Relaxed structures from a DFT study of interstitial He at the coherent twin boundary on (111) in Si (Fd-3m)

They can include metastable forms, forms that only their symmetry keeps from distorting, and reference structures, such as a clean host or a free molecule. Many lattices were held, and may come from another functional. Learned potentials proposed many of the starting structures, and made any amorphous part.

A periodic cell with the fault and a point defect at one site (1 He and 288 Si atoms), relaxed in r2SCAN:
289
Lattice="11.54 -6.6626 0 0 13.3252 0 0 0 37.7229" pbc="T T T"
He 3.849 2.222 0.77
Si 9.615 -3.329 2.34
Si 0.003 0.001 2.34
Si 3.847 -0.01 2.348
Si 7.692 0.001 2.339
Si 11.539 0.001 2.341
Si 1.914 3.337 2.348
Si 5.779 3.337 2.347
Si 9.62 3.333 2.341
Si 3.848 6.661 2.34
Si 7.697 6.664 2.341
Si 1.925 9.991 2.34
Si 5.771 9.991 2.34
Si 7.695 -4.442 3.126
Si 11.537 -4.44 3.129
Si 5.772 -1.114 3.129
Si 9.615 -1.109 3.126
Si 7.699 2.223 3.129
Si 1.921 5.555 3.129
Si 5.775 5.555 3.129
Si 9.62 5.554 3.125
Si 0.002 8.884 3.126
Si 3.848 8.881 3.126
Si 1.924 12.211 3.129
Si 3.847 2.221 3.172
Si 7.694 -4.441 5.482
Si 1.923 -1.112 5.484
Si 5.772 -1.111 5.484
Si 9.618 -1.11 5.482
Si -0.001 2.221 5.484
Si 3.848 2.221 5.513
Si 7.696 2.221 5.484
Si 1.924 5.554 5.484
Si 5.772 5.554 5.484
Si 9.618 5.553 5.481
Si 0.001 8.884 5.482
Si 3.848 8.884 5.482
Si 9.617 -5.552 6.268
Si 3.848 -2.221 6.267
Si 7.696 -2.221 6.268
Si 1.92 1.108 6.273
Si 5.777 1.108 6.274
Si 9.619 1.111 6.268
Si 0.001 4.443 6.267
Si 3.848 4.448 6.273
Si 7.695 4.443 6.267
Si 1.925 7.775 6.268
Si 5.771 7.775 6.268
Si 0 11.104 6.268
Si 9.617 -5.552 8.621
Si 3.847 -2.221 8.62
Si 7.695 -2.221 8.621
Si 1.921 1.109 8.625
Si 5.773 1.109 8.625
Si 9.618 1.11 8.621
Si 0.001 4.442 8.62
Si 3.847 4.445 8.625
Si 7.695 4.442 8.62
Si 1.924 7.774 8.621
Si 5.771 7.774 8.621
Si 0 11.104 8.621
Si 5.771 -3.33 9.409
Si 9.618 -3.331 9.409
Si 3.847 0 9.409
Si 7.696 -0.001 9.412
Si 1.924 3.332 9.409
Si 5.772 3.332 9.409
Si 9.617 3.331 9.409
Si 0.001 6.663 9.409
Si 3.848 6.665 9.411
Si 7.694 6.663 9.409
Si 11.539 6.662 9.411
Si 1.924 9.995 9.409
Si 5.771 -3.33 11.782
Si 9.618 -3.331 11.783
Si 0 0 11.784
Si 3.847 0 11.783
Si 7.695 0 11.785
Si 1.924 3.332 11.783
Si 5.771 3.332 11.782
Si 9.617 3.332 11.783
Si 0.001 6.663 11.783
Si 3.847 6.664 11.784
Si 7.694 6.663 11.782
Si 1.924 9.995 11.783
Si 9.617 -5.552 12.571
Si 3.847 -2.221 12.57
Si 7.694 -2.221 12.571
Si 1.924 1.111 12.57
Si 5.77 1.111 12.57
Si 9.618 1.111 12.571
Si 0.001 4.442 12.57
Si 3.847 4.442 12.57
Si 7.694 4.442 12.57
Si 1.924 7.774 12.571
Si 5.771 7.774 12.571
Si 0 11.104 12.571
Si 9.617 -5.552 14.923
Si 3.847 -2.22 14.923
Si 7.694 -2.221 14.924
Si 1.924 1.111 14.923
Si 5.77 1.111 14.923
Si 9.617 1.111 14.924
Si 0 4.442 14.923
Si 3.847 4.442 14.923
Si 7.694 4.442 14.923
Si 1.923 7.774 14.924
Si 5.771 7.774 14.923
Si 0 11.105 14.924
Si 7.694 -4.441 15.707
Si 1.924 -1.11 15.707
Si 5.77 -1.11 15.707
Si 9.617 -1.11 15.707
Si 0 2.221 15.707
Si 3.847 2.221 15.707
Si 7.693 2.221 15.707
Si 1.924 5.553 15.707
Si 5.77 5.553 15.707
Si 9.617 5.553 15.707
Si 0 8.884 15.708
Si 3.847 8.884 15.707
Si 7.693 -4.441 18.062
Si 1.923 -1.11 18.062
Si 5.77 -1.11 18.062
Si 9.617 -1.11 18.062
Si 0 2.221 18.062
Si 3.847 2.221 18.062
Si 7.693 2.221 18.062
Si 1.923 5.553 18.062
Si 5.77 5.553 18.062
Si 9.617 5.553 18.062
Si 0 8.884 18.062
Si 3.847 8.884 18.062
Si 5.77 -3.331 18.846
Si 9.616 -3.331 18.846
Si 0 0 18.846
Si 3.846 0 18.846
Si 7.693 0 18.846
Si 1.923 3.332 18.846
Si 5.77 3.332 18.846
Si 9.616 3.332 18.846
Si 0 6.663 18.846
Si 3.846 6.663 18.846
Si 7.693 6.663 18.846
Si 1.923 9.994 18.846
Si 5.77 -3.331 21.201
Si 9.616 -3.331 21.201
Si 0 0 21.201
Si 3.846 0 21.201
Si 7.693 0 21.201
Si 1.923 3.332 21.201
Si 5.77 3.332 21.201
Si 9.616 3.332 21.201
Si 0 6.663 21.201
Si 3.846 6.663 21.201
Si 7.693 6.663 21.201
Si 1.923 9.994 21.201
Si 9.616 -5.552 21.985
Si 3.846 -2.221 21.985
Si 7.693 -2.221 21.985
Si 1.923 1.111 21.986
Si 5.769 1.111 21.986
Si 9.616 1.111 21.985
Si -0.001 4.442 21.985
Si 3.846 4.442 21.986
Si 7.693 4.442 21.985
Si 1.923 7.773 21.985
Si 5.769 7.773 21.985
Si -0.001 11.105 21.985
Si 9.616 -5.552 24.34
Si 3.846 -2.221 24.34
Si 7.693 -2.221 24.34
Si 1.923 1.111 24.34
Si 5.77 1.11 24.34
Si 9.616 1.111 24.34
Si 0 4.442 24.34
Si 3.846 4.442 24.34
Si 7.693 4.442 24.34
Si 1.923 7.773 24.34
Si 5.77 7.773 24.34
Si 0 11.104 24.34
Si 7.693 -4.442 25.124
Si 1.923 -1.111 25.124
Si 5.769 -1.111 25.124
Si 9.616 -1.11 25.124
Si -0.001 2.221 25.124
Si 3.846 2.221 25.124
Si 7.693 2.221 25.124
Si 1.923 5.552 25.124
Si 5.77 5.552 25.124
Si 9.616 5.552 25.124
Si 0 8.883 25.124
Si 3.846 8.883 25.124
Si 7.693 -4.442 27.476
Si 1.924 -1.111 27.477
Si 5.769 -1.111 27.477
Si 9.616 -1.111 27.476
Si 0 2.221 27.477
Si 3.847 2.221 27.477
Si 7.693 2.221 27.477
Si 1.923 5.552 27.477
Si 5.77 5.552 27.477
Si 9.617 5.552 27.477
Si 0 8.883 27.476
Si 3.847 8.883 27.476
Si 5.77 -3.332 28.264
Si 9.616 -3.332 28.264
Si 0 0 28.263
Si 3.846 0 28.265
Si 7.692 0 28.263
Si 1.923 3.331 28.265
Si 5.77 3.331 28.265
Si 9.617 3.331 28.264
Si -0.001 6.662 28.264
Si 3.846 6.662 28.264
Si 7.693 6.662 28.264
Si 1.923 9.993 28.264
Si 9.616 -3.331 30.638
Si 0.001 0 30.637
Si 3.846 0 30.639
Si 7.692 0 30.636
Si 1.923 3.331 30.639
Si 5.769 3.331 30.639
Si 9.617 3.331 30.637
Si -0.001 6.663 30.637
Si 3.846 6.661 30.637
Si 7.694 6.662 30.638
Si 1.923 9.992 30.638
Si 5.77 9.992 30.637
Si 7.693 -4.442 31.426
Si 1.923 -1.112 31.425
Si 5.77 -1.112 31.425
Si 9.615 -1.11 31.423
Si -0.001 2.221 31.425
Si 3.846 2.22 31.429
Si 7.694 2.221 31.425
Si 1.922 5.552 31.425
Si 5.771 5.552 31.425
Si 9.619 5.553 31.424
Si 0 8.883 31.426
Si 3.847 8.881 31.423
Si 7.693 -4.442 33.779
Si 11.538 -4.442 33.778
Si 5.77 -1.113 33.777
Si 9.613 -1.108 33.775
Si 3.846 2.22 33.783
Si 7.694 2.221 33.778
Si 1.922 5.553 33.777
Si 5.771 5.553 33.778
Si 9.619 5.553 33.776
Si -0.001 8.883 33.779
Si 3.846 8.879 33.776
Si 1.923 12.212 33.778
Si 9.616 -5.552 34.564
Si 7.693 -2.221 34.564
Si 11.535 -2.219 34.556
Si 1.92 1.108 34.561
Si 5.773 1.108 34.561
Si 9.616 1.111 34.564
Si 3.846 4.445 34.561
Si 7.697 4.444 34.557
Si 1.922 7.772 34.564
Si 5.771 7.772 34.564
Si 0 11.103 34.564
Si 3.847 11.099 34.557
Si 9.618 -5.549 36.92
Si 7.689 -2.222 36.92
Si 11.515 -2.207 36.91
Si 1.915 1.106 36.914
Si 5.778 1.106 36.914
Si 9.616 1.113 36.92
Si 3.847 4.45 36.914
Si 7.718 4.456 36.91
Si 1.921 7.771 36.92
Si 5.772 7.77 36.92
Si 0.003 11.104 36.92
Si 3.847 11.075 36.91
Si 9.609 -3.331 37.707
Si 3.846 -0.044 37.691
Si 7.696 -0.002 37.705
Si 11.536 0.006 37.707
Si 9.624 3.332 37.707
Si 1.886 3.353 37.691
Si 5.809 3.353 37.692
Si 3.847 6.665 37.705
Si 7.698 6.669 37.707
Si 11.538 6.661 37.705
Si 1.92 9.988 37.707
Si 5.773 9.987 37.707

A periodic cell with the fault and a point defect at one site (1 He and 288 Si atoms), relaxed in r2SCAN:
289
Lattice="11.54 -6.6626 0 0 13.3252 0 0 0 37.7229" pbc="T T T"
He 1.919 1.117 1.553
Si 9.61 -3.326 2.34
Si 7.697 0.003 2.338
Si 11.534 0.01 2.338
Si 5.769 3.336 2.341
Si 9.609 3.328 2.338
Si 3.847 6.672 2.338
Si 7.683 6.665 2.338
Si 1.92 9.994 2.341
Si 5.771 9.992 2.338
Si 3.881 -0.018 2.354
Si 1.919 3.378 2.354
Si 11.499 6.644 2.354
Si 7.691 -4.441 3.125
Si 11.528 -4.434 3.131
Si 5.792 -1.121 3.135
Si 9.617 -1.106 3.126
Si 3.851 2.23 3.132
Si 7.689 2.221 3.126
Si 11.535 2.227 3.126
Si 9.589 5.541 3.135
Si 1.92 5.584 3.135
Si 5.764 5.556 3.125
Si 3.846 8.889 3.125
Si 1.92 12.209 3.131
Si 7.69 -4.44 5.481
Si 11.534 -4.437 5.483
Si 5.771 -1.11 5.489
Si 9.614 -1.107 5.482
Si 3.847 2.225 5.484
Si 7.691 2.223 5.482
Si 11.536 2.224 5.482
Si 1.92 5.56 5.489
Si 5.766 5.555 5.481
Si 9.609 5.552 5.489
Si 3.844 8.887 5.482
Si 1.921 12.214 5.484
Si 9.612 -5.55 6.268
Si 3.845 -2.219 6.268
Si 7.694 -2.22 6.27
Si 11.537 -2.217 6.268
Si 1.92 1.113 6.263
Si 5.769 1.113 6.268
Si 9.614 1.113 6.266
Si 3.844 4.446 6.268
Si 7.687 4.442 6.27
Si 11.536 4.444 6.268
Si 1.921 7.78 6.27
Si 5.767 7.776 6.266
Si 9.613 -5.551 8.621
Si 3.845 -2.22 8.621
Si 7.692 -2.22 8.622
Si 11.537 -2.218 8.621
Si 1.92 1.112 8.617
Si 5.768 1.112 8.621
Si 9.614 1.112 8.62
Si 3.843 4.444 8.621
Si 7.688 4.443 8.622
Si 11.536 4.443 8.62
Si 1.92 7.777 8.622
Si 5.767 7.775 8.62
Si 11.538 -6.661 9.407
Si 5.768 -3.33 9.408
Si 9.615 -3.33 9.409
Si 3.844 0.002 9.407
Si 7.691 0.001 9.408
Si 11.537 0.002 9.408
Si 1.921 3.332 9.407
Si 5.766 3.332 9.409
Si 9.613 3.333 9.408
Si 3.844 6.665 9.408
Si 7.69 6.664 9.408
Si 1.921 9.997 9.409
Si 11.537 -6.661 11.781
Si 5.767 -3.329 11.782
Si 9.614 -3.33 11.782
Si 3.844 0.002 11.78
Si 7.691 0.002 11.782
Si 11.537 0.002 11.782
Si 1.92 3.333 11.781
Si 5.767 3.333 11.782
Si 9.613 3.333 11.781
Si 3.844 6.665 11.782
Si 7.69 6.665 11.782
Si 1.921 9.996 11.782
Si 9.614 -5.551 12.569
Si 3.844 -2.219 12.569
Si 7.691 -2.219 12.569
Si 11.537 -2.219 12.569
Si 1.92 1.112 12.569
Si 5.767 1.112 12.569
Si 9.614 1.112 12.569
Si 3.843 4.443 12.569
Si 7.69 4.443 12.569
Si 11.537 4.443 12.569
Si 1.92 7.775 12.569
Si 5.767 7.775 12.57
Si 9.614 -5.551 14.922
Si 3.844 -2.219 14.922
Si 7.69 -2.219 14.922
Si 11.537 -2.219 14.922
Si 1.92 1.112 14.922
Si 5.767 1.112 14.922
Si 9.614 1.112 14.922
Si 3.843 4.443 14.922
Si 7.69 4.443 14.922
Si 11.537 4.443 14.922
Si 1.92 7.774 14.922
Si 5.767 7.775 14.922
Si 7.69 -4.44 15.706
Si 11.537 -4.441 15.706
Si 1.92 -1.109 15.706
Si 5.767 -1.109 15.706
Si 9.613 -1.109 15.706
Si 3.843 2.222 15.706
Si 7.69 2.222 15.706
Si 11.537 2.222 15.706
Si 1.92 5.553 15.706
Si 5.767 5.553 15.706
Si 9.613 5.553 15.706
Si 3.843 8.885 15.706
Si 7.69 -4.441 18.06
Si 11.537 -4.441 18.061
Si 1.92 -1.109 18.06
Si 5.767 -1.109 18.061
Si 9.614 -1.109 18.06
Si 3.844 2.222 18.061
Si 7.69 2.222 18.06
Si 11.537 2.222 18.06
Si 1.92 5.553 18.061
Si 5.767 5.553 18.061
Si 9.614 5.553 18.06
Si 3.844 8.885 18.06
Si 11.537 -6.662 18.845
Si 5.767 -3.33 18.845
Si 9.613 -3.33 18.845
Si 3.843 0.001 18.845
Si 7.69 0.001 18.845
Si 11.537 0.001 18.845
Si 1.92 3.332 18.845
Si 5.767 3.332 18.845
Si 9.613 3.332 18.845
Si 3.843 6.663 18.845
Si 7.69 6.664 18.845
Si 1.92 9.995 18.845
Si 11.537 -6.661 21.2
Si 5.767 -3.33 21.2
Si 9.614 -3.33 21.2
Si 3.844 0.001 21.2
Si 7.691 0.001 21.2
Si 11.537 0.001 21.2
Si 1.921 3.333 21.2
Si 5.767 3.333 21.2
Si 9.614 3.333 21.199
Si 3.844 6.664 21.199
Si 7.691 6.664 21.2
Si 1.921 9.995 21.2
Si 9.614 -5.551 21.984
Si 3.844 -2.22 21.984
Si 7.69 -2.22 21.984
Si 11.537 -2.22 21.984
Si 1.92 1.112 21.985
Si 5.767 1.112 21.984
Si 9.614 1.112 21.984
Si 3.844 4.443 21.984
Si 7.691 4.443 21.984
Si 11.537 4.443 21.984
Si 1.92 7.774 21.984
Si 5.767 7.774 21.984
Si 9.614 -5.551 24.339
Si 3.844 -2.219 24.339
Si 7.69 -2.219 24.339
Si 11.537 -2.219 24.339
Si 1.92 1.112 24.339
Si 5.767 1.112 24.339
Si 9.614 1.112 24.338
Si 3.844 4.443 24.339
Si 7.69 4.443 24.339
Si 11.537 4.443 24.339
Si 1.92 7.775 24.339
Si 5.767 7.775 24.338
Si 7.69 -4.44 25.122
Si 11.537 -4.44 25.123
Si 1.92 -1.109 25.123
Si 5.767 -1.109 25.123
Si 9.613 -1.109 25.122
Si 3.844 2.222 25.123
Si 7.69 2.223 25.123
Si 11.537 2.222 25.122
Si 1.92 5.554 25.123
Si 5.767 5.554 25.122
Si 9.614 5.554 25.123
Si 3.844 8.885 25.122
Si 7.69 -4.439 27.475
Si 11.537 -4.439 27.476
Si 1.92 -1.108 27.476
Si 5.767 -1.108 27.475
Si 9.614 -1.107 27.475
Si 3.844 2.223 27.476
Si 7.691 2.223 27.475
Si 11.537 2.223 27.475
Si 1.92 5.555 27.476
Si 5.767 5.555 27.475
Si 9.614 5.555 27.475
Si 3.844 8.886 27.475
Si 11.537 -6.66 28.263
Si 5.767 -3.329 28.263
Si 9.613 -3.328 28.262
Si 3.844 0.002 28.263
Si 7.69 0.003 28.263
Si 11.537 0.002 28.263
Si 1.92 3.334 28.263
Si 5.768 3.334 28.262
Si 9.614 3.334 28.263
Si 3.844 6.665 28.263
Si 7.69 6.665 28.263
Si 1.92 9.995 28.262
Si 11.536 -6.66 30.637
Si 5.766 -3.328 30.637
Si 9.611 -3.327 30.635
Si 3.844 0.003 30.637
Si 7.689 0.003 30.637
Si 11.536 0.003 30.637
Si 1.92 3.335 30.637
Si 5.768 3.336 30.635
Si 9.614 3.334 30.637
Si 3.843 6.665 30.637
Si 7.69 6.666 30.637
Si 1.92 9.994 30.635
Si 7.689 -4.438 31.425
Si 11.534 -4.437 31.421
Si 5.767 -1.107 31.426
Si 9.613 -1.107 31.425
Si 3.846 2.226 31.421
Si 7.691 2.225 31.425
Si 11.537 2.223 31.425
Si 1.92 5.556 31.426
Si 5.767 5.556 31.425
Si 9.613 5.555 31.425
Si 3.843 8.886 31.425
Si 1.92 12.215 31.42
Si 7.689 -4.438 33.778
Si 11.531 -4.436 33.772
Si 5.767 -1.108 33.779
Si 9.612 -1.107 33.778
Si 3.848 2.227 33.772
Si 7.69 2.224 33.778
Si 11.537 2.223 33.778
Si 1.92 5.556 33.779
Si 5.767 5.555 33.778
Si 9.613 5.555 33.779
Si 3.843 8.885 33.778
Si 1.92 12.212 33.772
Si 1.92 1.113 34.533
Si 9.611 -5.549 34.561
Si 3.844 -2.219 34.562
Si 7.69 -2.218 34.564
Si 11.535 -2.216 34.562
Si 5.768 1.114 34.562
Si 9.613 1.114 34.563
Si 3.844 4.446 34.562
Si 7.69 4.445 34.564
Si 11.536 4.443 34.562
Si 1.92 7.777 34.564
Si 5.767 7.776 34.564
Si 3.846 -2.22 36.917
Si 7.692 -2.219 36.92
Si 11.536 -2.214 36.917
Si 1.919 1.113 36.873
Si 5.77 1.112 36.917
Si 9.613 1.113 36.92
Si 3.844 4.449 36.917
Si 7.687 4.443 36.92
Si 11.533 4.441 36.917
Si 1.92 7.779 36.92
Si 5.767 7.776 36.92
Si 9.609 7.775 36.917
Si 5.769 -3.329 37.705
Si 9.615 -3.329 37.706
Si 3.852 -0.002 37.698
Si 7.692 0.002 37.705
Si 11.537 0.006 37.705
Si 1.92 3.344 37.698
Si 5.765 3.333 37.706
Si 9.611 3.333 37.705
Si 3.844 6.668 37.705
Si 7.688 6.664 37.705
Si 11.527 6.66 37.697
Si 1.92 9.999 37.706
